Relaxed structures from a DFT study of Sb substituting for Si at the coincidence interface of B20 CoSi(001) with O-terminated α-quartz SiO2(0001)

They can include metastable forms and reference structures, such as a clean host or a free molecule. Learned potentials proposed many of the starting structures, and made any amorphous part.

A periodic cell (Co81O84SbSi115, net moment 22.7 μB), relaxed in r2SCAN with the first 53 atoms held:
281
Lattice="8.7644 0 0 -4.3822 17.5288 0 0.4487 0.4788 22.386" pbc="T T T"
Si 4.961 2.106 0.055
Si 5.24 7.024 0.192
Co 1.742 8.999 0.379
Si 0.798 11.449 0.407
Si 0.875 2.585 0.453
Si -3.545 15.672 0.505
Si 0.904 15.664 0.513
Co 1.72 0.313 0.612
Co 6.08 4.742 0.554
Co 1.71 4.808 0.555
Si 0.775 6.864 0.585
Co 6.117 9.206 0.722
Co 1.696 13.531 0.729
Co 6.09 0.322 0.773
Co -2.66 13.545 0.801
Si -0.496 4.602 1.247
Si 8.269 0.207 1.279
Si -0.508 8.976 1.32
Si 3.877 13.313 1.329
Si 3.868 0.141 1.441
Co 3.057 2.437 1.383
Si 3.843 4.599 1.356
Co -1.408 6.84 1.446
Co 3.075 6.915 1.446
Si 3.875 9.056 1.356
Co -1.292 11.284 1.366
Si -0.504 13.457 1.439
Co 7.423 2.461 1.516
Co 2.893 11.208 1.535
Co -1.381 15.606 1.588
Co 3.031 15.618 1.562
Si 5.923 9.866 20.24
Si 1.779 1.91 20.289
Si 1.935 6.838 20.293
Si 1.665 12.05 20.29
Si -2.712 14.77 20.303
Si 1.408 17.558 20.334
Si 5.902 5.007 20.362
O 5.599 11.293 20.96
O 2.257 5.487 21.055
O 2.32 0.68 21.152
O 5.605 1.396 21.216
O 0.958 2.953 21.24
O -2.026 13.551 21.185
O 5.63 6.295 21.336
O 5.339 15.816 21.296
O 1.158 16.252 21.252
O 1.503 8 21.426
O 6.083 8.739 21.401
O 1.635 10.843 21.438
O 1.351 13.187 21.415
O 6.093 3.86 21.544
Si -2.283 12.115 22.076
Co 0.815 1.562 2.701
Si 1.701 3.798 2.691
Si 6.032 3.768 2.679
Co 0.807 5.925 2.726
Co 5.17 5.914 2.712
Si 6.024 8.148 2.743
Si 1.684 8.172 2.703
Co 0.766 10.278 2.667
Co 5.179 1.567 2.755
Co 5.171 10.332 2.792
Si -2.74 12.51 2.774
Si 1.647 12.558 2.796
Co 5.142 14.697 2.801
Si -2.724 16.944 2.78
Si 1.684 16.931 2.808
Co 0.781 14.715 2.854
Si -1.339 5.957 3.53
Si 3.041 5.967 3.548
Si -1.373 10.345 3.535
Si 3.038 1.593 3.562
Si 7.435 1.582 3.57
Co -0.422 3.707 3.639
Co 3.932 3.711 3.618
Co -0.44 8.107 3.628
Co 3.925 8.101 3.642
Si 3.029 10.341 3.583
Si -1.371 14.729 3.65
Si 3.029 14.733 3.629
Co -0.466 12.47 3.677
Co 3.907 12.479 3.708
Co -0.445 16.87 3.728
Co 3.939 16.886 3.685
Co 6.127 4.623 4.848
Co 1.732 0.281 4.931
Co 6.128 0.279 4.945
Co 1.739 4.632 4.882
Si 0.855 6.767 4.94
Si 5.233 6.76 4.938
Co 1.712 9.047 4.885
Co 6.082 9.014 4.898
Co -2.686 13.417 4.949
Si 0.875 2.403 4.973
Si 5.234 2.405 4.954
Si 0.821 11.159 4.978
Si 5.232 11.163 4.994
Co 1.712 13.396 4.952
Si -3.554 15.557 5.024
Si 0.835 15.558 5.06
Si -0.507 4.603 5.748
Si 8.254 0.206 5.847
Co 3.015 2.425 5.848
Co 7.364 2.461 5.802
Si 3.867 4.577 5.755
Co -1.39 6.815 5.776
Co 2.986 6.82 5.802
Si -0.554 8.974 5.756
Si 3.846 8.956 5.78
Si -0.545 13.361 5.833
Si 3.845 13.369 5.829
Si 3.838 0.205 5.872
Co -1.403 11.21 5.852
Co 2.931 11.239 5.869
Co -1.443 15.638 5.891
Co 2.982 15.642 5.86
Co 0.773 1.531 7.108
Co 5.226 1.511 7.071
Si 1.691 3.737 7.137
Co 0.824 5.896 7.083
Co 5.184 5.885 7.065
Si 6.037 8.129 7.103
Co 0.8 10.223 7.073
Co 5.115 10.286 7.112
Si 6.091 3.734 7.199
Si 1.683 8.113 7.155
Si -2.748 12.518 7.198
Co 0.75 14.695 7.162
Co 5.119 14.68 7.18
Si -2.721 16.934 7.31
Si 1.679 16.944 7.337
Si 1.611 12.488 7.351
Co -0.421 3.78 7.948
Si 3.033 5.941 7.937
Si 7.452 5.981 7.933
Co -0.463 8.081 7.945
Si -1.435 14.682 7.929
Si 2.869 14.684 7.883
Si 7.41 1.54 7.976
Co 3.941 3.723 7.962
Co 3.888 8.057 8.043
Si 2.974 10.289 7.961
Si -1.272 10.39 8.035
Co 3.865 12.506 8.043
Si 3.177 1.593 8.057
Co -0.546 12.556 8.052
Co -0.46 16.856 8.223
Co 3.902 16.882 8.184
Co 6.164 4.717 9.238
Co 6.115 9.028 9.168
Co 1.74 0.497 9.298
Co 1.705 4.639 9.282
Si 5.3 6.808 9.335
Co 1.728 8.9 9.369
Co -2.769 13.279 9.358
Si 0.705 2.457 9.546
Si 0.808 6.795 9.451
Co 0.652 11.053 9.494
Si 5.213 11.071 9.468
Co 1.731 16.031 9.474
Co 5.484 0.924 9.598
Co 1.744 13.256 9.636
Co 3.801 14.694 9.794
Co 7.184 2.691 9.854
Si 4.037 4.736 9.929
Co -0.292 14.576 9.857
Si -0.54 9.075 10.023
Co 2.942 11.011 10.033
Co -1.337 6.966 10.139
Si 7.601 0.217 10.206
Co 3.053 2.558 10.22
Si -0.499 4.724 10.204
Co 2.967 6.692 10.229
Si 4.003 9.002 10.161
Sb -2.795 15.707 10.215
Si -0.944 12.403 10.409
Si -0.759 17.742 10.525
Si 4.053 12.735 10.736
Si 1.724 14.787 11.319
Si 5.744 2.199 11.422
Si 1.905 5.122 11.434
Si 1.654 10.031 11.497
O 4.032 8.029 11.585
O 3.797 17.7 11.773
O 0.221 4.955 11.915
O 4.302 2.858 11.988
O 7.116 6.78 12.018
O -1.247 12.118 12.014
O 0.217 14.969 12.049
O -1.001 17.225 12.102
O 0.199 9.986 12.298
O 4.366 12.764 12.35
O 2.602 14.722 12.695
O 2.548 4.574 12.827
O 6.502 1.875 12.852
O 2.522 9.664 12.854
Si -0.672 5.99 12.958
Si 7.871 1.018 13.127
Si 3.661 8.559 13.103
Si -0.531 11.178 13.12
Si -0.41 16.07 13.083
Si 3.667 3.532 13.347
Si 3.687 13.767 13.415
O 0.357 1.955 13.577
O 0.492 6.854 13.674
O 4.932 9.237 13.792
O 0.535 12.086 13.924
O 7.385 5.009 14.029
O 3.065 7.371 14.02
O 4.803 14.732 14.02
O -1.447 15.277 14.025
O 0.677 16.794 14.004
O 4.806 4.309 14.141
O -1.524 10.437 14.126
O 2.926 2.384 14.188
O 3.175 17.55 14.358
O 2.997 12.875 14.557
Si 1.45 2.049 14.783
Si 1.655 7.065 14.773
Si 6.056 9.651 14.864
Si -2.643 14.675 14.929
Si 6.161 4.577 14.983
Si 1.613 12.275 15.113
Si 1.818 17.086 15.1
O 1.526 0.612 15.491
O -2.391 13.161 15.464
O 1.835 5.73 15.644
O 6.585 8.302 15.585
O 6.556 3.217 15.746
O 1.241 8.304 15.719
O 1.954 10.854 15.778
O 1.085 3.203 15.851
O 2.142 15.719 15.886
O 5.848 5.772 16.016
O 5.482 10.682 15.969
O 5.675 0.73 16.084
O 1.02 13.319 16.2
O -2.916 15.588 16.219
Si 5.869 12.119 16.612
Si 1.421 4.556 16.672
Si 6.112 7.213 16.688
Si 1.478 9.593 16.652
Si -3.003 17.113 16.722
Si 6.01 2.134 16.821
Si 1.478 14.69 16.939
O 4.72 7.704 17.341
O 4.518 12.637 17.327
O 0.091 9.982 17.378
O 4.681 2.718 17.516
O 0.075 4.955 17.473
O 4.341 17.299 17.474
O 0.162 15.376 17.554
O 2.675 4.395 17.671
O 2.624 9.288 17.738
O -1.693 11.931 17.69
O -1.722 17.322 17.677
O 7.27 7.068 17.805
O 7.18 1.904 17.902
O 2.598 14.347 18.053
Si 3.815 8.466 18.434
Si -0.635 10.957 18.435
Si 3.774 3.587 18.535
Si -0.684 16.393 18.491
Si 8.158 0.813 18.588
Si -0.535 5.993 18.553
Si 3.777 13.365 18.561
O 0.698 1.551 19.14
O 0.334 17.459 19.143
O 4.732 9.533 19.231
O 0.465 11.85 19.225
O 4.748 4.638 19.319
O 0.669 6.775 19.267
O 4.904 14.187 19.346
O 3.209 7.405 19.468
O -1.429 10.01 19.479
O 3.061 12.256 19.518
O -1.508 15.445 19.495
O 3.047 2.637 19.585
O 7.314 5.181 19.616
O 2.91 17.564 19.712

A periodic cell (Co81O84SbSi115, net moment 17.8 μB), relaxed in r2SCAN with the first 53 atoms held:
281
Lattice="8.7644 0 0 -4.3822 17.5288 0 0.4487 0.4788 22.386" pbc="T T T"
Si 4.961 2.106 0.055
Si 5.24 7.024 0.192
Co 1.742 8.999 0.379
Si 0.798 11.449 0.407
Si 0.875 2.585 0.453
Si -3.545 15.672 0.505
Si 0.904 15.664 0.513
Co 1.72 0.313 0.612
Co 6.08 4.742 0.554
Co 1.71 4.808 0.555
Si 0.775 6.864 0.585
Co 6.117 9.206 0.722
Co 1.696 13.531 0.729
Co 6.09 0.322 0.773
Co -2.66 13.545 0.801
Si -0.496 4.602 1.247
Si 8.269 0.207 1.279
Si -0.508 8.976 1.32
Si 3.877 13.313 1.329
Si 3.868 0.141 1.441
Co 3.057 2.437 1.383
Si 3.843 4.599 1.356
Co -1.408 6.84 1.446
Co 3.075 6.915 1.446
Si 3.875 9.056 1.356
Co -1.292 11.284 1.366
Si -0.504 13.457 1.439
Co 7.423 2.461 1.516
Co 2.893 11.208 1.535
Co -1.381 15.606 1.588
Co 3.031 15.618 1.562
Si 5.923 9.866 20.24
Si 1.779 1.91 20.289
Si 1.935 6.838 20.293
Si 1.665 12.05 20.29
Si -2.712 14.77 20.303
Si 1.408 17.558 20.334
Si 5.902 5.007 20.362
O 5.599 11.293 20.96
O 2.257 5.487 21.055
O 2.32 0.68 21.152
O 5.605 1.396 21.216
O 0.958 2.953 21.24
O -2.026 13.551 21.185
O 5.63 6.295 21.336
O 5.339 15.816 21.296
O 1.158 16.252 21.252
O 1.503 8 21.426
O 6.083 8.739 21.401
O 1.635 10.843 21.438
O 1.351 13.187 21.415
O 6.093 3.86 21.544
Si -2.283 12.115 22.076
Co 0.824 1.561 2.698
Si 1.7 3.782 2.696
Si 6.044 3.751 2.696
Co 0.806 5.914 2.725
Co 5.181 5.907 2.686
Si 1.69 8.175 2.701
Si 6.036 8.151 2.74
Co 0.775 10.269 2.675
Co 5.18 1.569 2.757
Co 5.181 10.321 2.794
Si -2.744 12.508 2.771
Si 1.658 12.553 2.798
Co 0.793 14.709 2.847
Co 5.147 14.694 2.805
Si -2.724 16.942 2.802
Si 1.686 16.935 2.821
Si -1.329 5.947 3.536
Si 3.049 5.961 3.548
Si -1.365 10.352 3.53
Si 3.031 1.58 3.565
Si 7.44 1.571 3.569
Co 3.938 3.71 3.619
Co -0.437 8.095 3.621
Co 3.943 8.091 3.635
Si 3.035 10.344 3.582
Si -1.363 14.727 3.647
Si 3.037 14.734 3.636
Co -0.417 3.7 3.657
Co -0.454 12.474 3.676
Co 3.903 12.493 3.706
Co -0.453 16.869 3.711
Co 3.937 16.882 3.688
Co 1.73 4.632 4.878
Co 6.14 4.616 4.854
Si 0.869 6.77 4.944
Si 5.257 6.766 4.926
Co 1.721 9.027 4.877
Co 6.097 9.018 4.891
Co -2.687 13.412 4.936
Co 1.716 0.263 4.967
Co 6.131 0.282 4.954
Si 0.878 2.387 4.978
Si 5.235 2.392 4.966
Si 0.837 11.152 4.974
Si 5.228 11.167 4.977
Co 1.723 13.397 4.959
Si -3.561 15.554 5.034
Si 0.848 15.565 5.042
Si 3.862 4.585 5.749
Si -0.534 8.981 5.75
Si 3.853 0.199 5.837
Co 3.009 2.424 5.824
Co 7.377 2.462 5.843
Si -0.494 4.595 5.782
Co -1.367 6.822 5.772
Co 3.001 6.832 5.791
Si 3.856 8.963 5.767
Co -1.41 11.215 5.818
Si -0.539 13.353 5.808
Si 3.862 13.363 5.83
Si 8.23 0.201 5.859
Co 2.953 11.238 5.856
Co -1.423 15.613 5.863
Co 2.977 15.61 5.889
Co 5.192 5.92 7.028
Co 5.233 1.488 7.103
Co 0.866 5.894 7.095
Si 6.064 8.141 7.098
Co 0.807 10.238 7.068
Co 5.136 10.28 7.096
Co 0.788 14.668 7.123
Co 0.753 1.536 7.151
Si 1.686 3.745 7.156
Si 6.079 3.776 7.167
Si 1.7 8.127 7.154
Si -2.752 12.527 7.192
Co 5.113 14.704 7.208
Si -2.765 16.893 7.249
Si 1.672 16.897 7.315
Si 1.621 12.466 7.379
Co 3.939 3.737 7.922
Si -1.204 6.009 7.922
Si 3.078 5.952 7.939
Si -1.396 14.627 7.873
Si 2.897 14.594 7.932
Si 3.16 1.547 7.977
Co -0.468 3.658 8.046
Co -0.433 8.105 7.963
Co 3.899 8.102 8.023
Si 2.972 10.284 7.96
Si -1.276 10.408 7.982
Co -0.57 12.535 8.01
Co 3.886 12.457 8.01
Si 7.369 1.533 8.085
Co -0.464 16.773 8.09
Co 3.835 16.928 8.201
Co 1.787 0.354 9.239
Co 6.199 4.945 9.153
Co 6.141 9.058 9.165
Co 1.819 4.673 9.335
Si 5.294 6.895 9.322
Co -2.744 13.342 9.348
Si 1.137 2.472 9.422
Co 5.86 2.752 9.382
Si 0.876 6.776 9.405
Co 1.738 8.903 9.405
Co 0.707 11.133 9.463
Si 5.24 11.1 9.454
Co 1.651 15.774 9.484
Co 5.635 0.467 9.643
Co 1.892 13.239 9.693
Si -2.715 15.682 9.732
Co 3.997 14.894 9.796
Si 4.114 4.667 9.947
Co -0.565 14.839 9.93
Si -0.511 9.219 9.974
Co 2.969 11.028 10.022
Co 3.42 2.406 10.07
Co 3.071 6.717 10.213
Si 4.02 9.029 10.178
Co -1.309 7.053 10.273
Si -0.889 12.525 10.374
Si 3.307 17.067 10.378
Si -0.813 17.237 10.443
Sb 7.877 3.837 10.598
Si 4.085 12.825 10.652
Si 5.644 1.791 11.398
Si 1.596 10.021 11.437
Si 1.559 14.602 11.374
Si 2.002 5.236 11.518
O 4.026 8.061 11.613
O 3.966 17.575 11.794
O -1.22 12.151 11.957
O 4.251 2.313 12.12
O 7.25 6.939 12.084
O -1.091 17.072 12.091
O 0.124 9.957 12.225
O 0.122 14.805 12.183
O 4.366 12.796 12.276
O 0.702 5.538 12.428
O 2.837 4.395 12.624
O 2.589 14.725 12.647
O 6.646 1.777 12.697
O 2.472 9.736 12.809
Si 7.969 0.923 13.112
Si -0.581 6.218 13.148
Si 3.527 8.559 13.106
Si -0.617 11.139 13.068
Si -0.473 16.001 13.138
Si 3.759 3.308 13.327
Si 3.656 13.742 13.37
O 0.406 1.895 13.594
O 2.802 7.344 13.884
O 4.747 9.148 13.942
O 4.955 4.102 14.022
O 7.412 5.05 13.982
O -1.711 10.393 13.959
O 0.427 11.966 13.98
O 0.653 16.792 13.97
O 4.752 14.677 14.056
O 0.117 7.238 14.197
O -1.489 15.288 14.152
O 2.929 2.388 14.342
O 3.175 17.493 14.337
O 2.919 12.805 14.444
Si 1.446 2.003 14.849
Si 6.206 4.566 14.932
Si 1.556 7.097 14.907
Si 5.973 9.625 14.862
Si -2.706 14.642 14.985
Si 1.571 12.222 15.092
Si 1.795 17.085 15.073
O 1.5 0.541 15.51
O 1.765 5.63 15.542
O -2.404 13.131 15.486
O 6.561 8.317 15.605
O 6.632 3.268 15.79
O 1.969 10.829 15.79
O 1.023 3.122 15.933
O 5.768 5.787 15.907
O 2.095 15.725 15.878
O 5.691 0.776 16.02
O 1.535 8.219 16.049
O 5.478 10.673 15.986
O 1.025 13.3 16.172
O -3.01 15.527 16.286
Si 5.856 12.1 16.637
Si 1.395 4.521 16.661
Si 6.05 7.195 16.655
Si 6.028 2.159 16.808
Si 1.545 9.638 16.78
Si -3.035 17.065 16.757
Si 1.463 14.671 16.925
O 4.645 7.71 17.294
O 4.498 12.626 17.332
O 0.096 9.999 17.393
O 4.686 2.732 17.491
O 0.074 4.968 17.476
O 4.316 17.284 17.506
O 2.674 4.403 17.643
O 0.143 15.339 17.555
O -1.714 11.923 17.723
O -1.734 17.281 17.683
O 7.191 7.01 17.792
O 7.157 1.886 17.921
O 2.651 9.482 17.934
O 2.59 14.343 18.036
Si 3.808 8.483 18.442
Si 3.772 3.593 18.515
Si -0.639 10.962 18.457
Si -0.679 16.372 18.495
Si 8.149 0.812 18.608
Si -0.553 5.996 18.553
Si 3.772 13.373 18.561
O 0.694 1.552 19.143
O 0.349 17.443 19.127
O 4.789 9.498 19.21
O 0.467 11.869 19.223
O 4.749 4.638 19.313
O 0.648 6.784 19.276
O 4.906 14.2 19.334
O 3.2 7.398 19.452
O -1.408 10.015 19.514
O 3.065 12.274 19.534
O -1.492 15.44 19.519
O 3.04 2.638 19.563
O 7.321 5.173 19.632
O 2.918 17.565 19.743

A periodic cell (Co81O84SbSi115, net moment 21.3 μB), relaxed in r2SCAN with the first 53 atoms held:
281
Lattice="8.7644 0 0 -4.3822 17.5288 0 0.4487 0.4788 22.386" pbc="T T T"
Si 4.961 2.106 0.055
Si 5.24 7.024 0.192
Co 1.742 8.999 0.379
Si 0.798 11.449 0.407
Si 0.875 2.585 0.453
Si -3.545 15.672 0.505
Si 0.904 15.664 0.513
Co 1.72 0.313 0.612
Co 6.08 4.742 0.554
Co 1.71 4.808 0.555
Si 0.775 6.864 0.585
Co 6.117 9.206 0.722
Co 1.696 13.531 0.729
Co 6.09 0.322 0.773
Co -2.66 13.545 0.801
Si -0.496 4.602 1.247
Si 8.269 0.207 1.279
Si -0.508 8.976 1.32
Si 3.877 13.313 1.329
Si 3.868 0.141 1.441
Co 3.057 2.437 1.383
Si 3.843 4.599 1.356
Co -1.408 6.84 1.446
Co 3.075 6.915 1.446
Si 3.875 9.056 1.356
Co -1.292 11.284 1.366
Si -0.504 13.457 1.439
Co 7.423 2.461 1.516
Co 2.893 11.208 1.535
Co -1.381 15.606 1.588
Co 3.031 15.618 1.562
Si 5.923 9.866 20.24
Si 1.779 1.91 20.289
Si 1.935 6.838 20.293
Si 1.665 12.05 20.29
Si -2.712 14.77 20.303
Si 1.408 17.558 20.334
Si 5.902 5.007 20.362
O 5.599 11.293 20.96
O 2.257 5.487 21.055
O 2.32 0.68 21.152
O 5.605 1.396 21.216
O 0.958 2.953 21.24
O -2.026 13.551 21.185
O 5.63 6.295 21.336
O 5.339 15.816 21.296
O 1.158 16.252 21.252
O 1.503 8 21.426
O 6.083 8.739 21.401
O 1.635 10.843 21.438
O 1.351 13.187 21.415
O 6.093 3.86 21.544
Si -2.283 12.115 22.076
Co 0.818 1.562 2.694
Co 5.184 1.569 2.745
Si 1.703 3.797 2.688
Si 6.033 3.767 2.677
Co 0.809 5.925 2.725
Co 5.171 5.911 2.712
Si 6.025 8.146 2.744
Si 1.688 8.171 2.704
Co 0.769 10.275 2.67
Co 5.174 10.329 2.797
Si -2.738 12.509 2.782
Si 1.657 12.556 2.801
Co 5.147 14.694 2.8
Si -2.721 16.941 2.777
Si 1.69 16.928 2.809
Co 0.789 14.708 2.854
Si -1.338 5.952 3.528
Si 3.043 5.967 3.548
Si -1.369 10.345 3.541
Si 3.043 1.585 3.554
Si 7.439 1.573 3.563
Co -0.422 3.704 3.634
Co 3.934 3.706 3.616
Co -0.438 8.101 3.629
Co 3.929 8.1 3.647
Si 3.035 10.341 3.589
Si -1.365 14.722 3.649
Si 3.039 14.727 3.632
Co -0.453 12.464 3.678
Co 3.907 12.472 3.723
Co -0.432 16.867 3.717
Co 3.95 16.876 3.683
Co 6.13 4.613 4.847
Co 1.737 0.278 4.925
Co 6.13 0.281 4.941
Si 5.235 2.394 4.95
Co 1.743 4.627 4.878
Si 0.861 6.761 4.94
Si 5.234 6.752 4.938
Co 1.723 9.041 4.886
Co 6.086 9.008 4.901
Si 0.882 2.399 4.955
Si 0.836 11.158 4.986
Si 5.237 11.16 5.015
Co -2.676 13.399 4.956
Co 1.732 13.389 4.966
Si -3.541 15.543 5.023
Si 0.847 15.548 5.063
Si -0.503 4.595 5.742
Si -0.545 8.964 5.75
Si 8.252 0.185 5.833
Co 3.018 2.414 5.838
Co 7.371 2.455 5.8
Si 3.869 4.566 5.752
Co -1.39 6.804 5.773
Co 2.994 6.811 5.804
Si 3.855 8.958 5.793
Si -0.528 13.344 5.831
Si 3.852 0.198 5.857
Co -1.401 11.2 5.852
Co 2.949 11.237 5.892
Si 3.859 13.36 5.867
Co -1.402 15.615 5.861
Co 2.975 15.612 5.872
Co 0.778 1.526 7.082
Co 5.237 1.501 7.074
Si 1.694 3.723 7.129
Co 0.832 5.878 7.08
Co 5.189 5.867 7.064
Si 6.035 8.112 7.105
Co 0.821 10.208 7.057
Co 5.131 10.277 7.137
Si 6.088 3.715 7.192
Si 1.695 8.099 7.152
Co 0.787 14.659 7.186
Co 5.15 14.704 7.161
Si -2.709 16.922 7.237
Si -2.745 12.534 7.252
Si 1.691 16.929 7.326
Si 1.647 12.478 7.399
Co -0.424 3.747 7.939
Si 3.035 5.912 7.937
Si 7.451 5.948 7.924
Co -0.452 8.043 7.928
Si -1.369 14.671 7.899
Si 2.938 14.685 7.948
Si 7.409 1.517 7.965
Co 3.94 3.699 7.955
Si -1.254 10.328 7.993
Si 2.986 10.294 7.994
Co -0.551 12.498 8.036
Si 3.18 1.57 8.051
Co 3.891 8.04 8.053
Co 3.892 12.5 8.105
Co 3.922 16.907 8.13
Co -0.46 16.87 8.154
Co 1.703 0.448 9.245
Co 6.159 4.681 9.236
Co 6.137 8.951 9.182
Co 1.706 4.593 9.287
Si 5.303 6.767 9.336
Si 0.815 6.753 9.435
Co 1.724 8.883 9.377
Co -2.617 13.541 9.397
Si 0.69 2.419 9.535
Co 0.66 11.076 9.46
Co 1.801 16.057 9.478
Co 5.395 0.888 9.644
Co 1.674 13.39 9.653
Si -2.726 15.794 9.706
Co 7.158 2.639 9.846
Si 4.031 4.686 9.929
Co 3.963 14.972 9.852
Co -0.38 15.056 9.934
Si -0.5 9.004 9.993
Sb 5.435 11.146 9.972
Co -1.324 6.917 10.128
Co 2.901 11.033 10.072
Co 3.044 2.476 10.215
Si -0.506 4.686 10.195
Co 2.962 6.645 10.223
Si 3.919 8.925 10.152
Si 3.249 17.735 10.201
Si -0.644 12.77 10.396
Si -0.878 17.566 10.542
Si 3.732 12.983 10.716
Si 5.705 2.161 11.436
Si 1.892 5.085 11.434
Si 1.619 14.918 11.364
Si 1.614 9.97 11.477
O 4.017 7.985 11.592
O 3.818 17.71 11.772
O 0.215 4.922 11.915
O 4.282 2.841 12.009
O 7.126 6.763 12.008
O -1.057 12.325 11.956
O 0.146 15.049 12.154
O -1.195 17.222 12.158
O 0.155 10.049 12.256
O 4.133 12.843 12.312
O 2.554 14.883 12.716
O 6.51 1.887 12.849
O 2.541 4.568 12.835
O 2.453 9.585 12.844
Si -0.665 5.973 12.952
Si 7.874 1.019 13.125
Si 3.634 8.525 13.102
Si -0.528 11.273 13.07
Si -0.503 16.155 13.166
Si 3.661 3.531 13.364
Si 3.603 13.878 13.429
O 0.353 1.958 13.595
O 0.496 6.847 13.664
O 4.884 9.255 13.777
O 7.392 4.999 14.026
O 3.074 7.338 14.039
O -1.637 10.551 13.977
O 0.53 12.078 13.978
O 4.812 14.754 13.985
O 0.605 16.945 14.013
O 4.805 4.317 14.144
O 2.923 2.395 14.222
O -1.451 15.344 14.177
O 3.152 17.552 14.352
O 2.944 12.997 14.601
Si 1.446 2.043 14.8
Si 1.649 7.058 14.777
Si 6.038 9.704 14.804
Si 6.159 4.6 14.983
Si -2.692 14.701 14.974
Si 1.783 17.125 15.098
Si 1.607 12.297 15.155
O 1.528 0.596 15.49
O 6.6 8.366 15.536
O -2.416 13.187 15.485
O 1.811 5.724 15.651
O 1.249 8.319 15.703
O 6.55 3.256 15.776
O 2.003 10.87 15.783
O 2.063 15.716 15.833
O 1.076 3.187 15.882
O 5.483 10.707 15.943
O 5.856 5.833 15.974
O 5.707 0.753 16.129
O 0.99 13.301 16.265
O -3.04 15.582 16.268
Si 6.133 7.271 16.648
Si 1.492 9.607 16.642
Si 5.856 12.13 16.618
Si 1.402 4.553 16.685
Si -3.047 17.122 16.737
Si 6.004 2.172 16.848
Si 1.456 14.704 16.938
O 4.745 7.75 17.323
O 4.5 12.633 17.33
O 0.097 10.012 17.35
O 4.651 2.74 17.507
O 0.053 4.961 17.471
O 4.29 17.363 17.455
O 0.148 15.393 17.563
O 2.649 4.413 17.696
O 2.616 9.284 17.743
O -1.707 11.933 17.695
O -1.762 17.309 17.692
O 7.292 7.105 17.765
O 7.151 1.969 17.962
O 2.611 14.391 18.03
Si 3.818 8.469 18.431
Si -0.639 10.96 18.428
Si 3.758 3.601 18.543
Si -0.543 6.019 18.539
Si -0.699 16.404 18.501
Si 8.136 0.854 18.599
Si 3.769 13.39 18.552
O 0.695 1.562 19.142
O 0.323 17.47 19.148
O 4.719 9.536 19.245
O 0.459 11.844 19.232
O 4.742 4.641 19.326
O 0.667 6.781 19.266
O 4.906 14.197 19.338
O 3.21 7.394 19.453
O -1.435 10.002 19.463
O 3.049 12.283 19.509
O -1.501 15.446 19.511
O 3.048 2.637 19.59
O 7.298 5.212 19.599
O 2.907 17.572 19.714
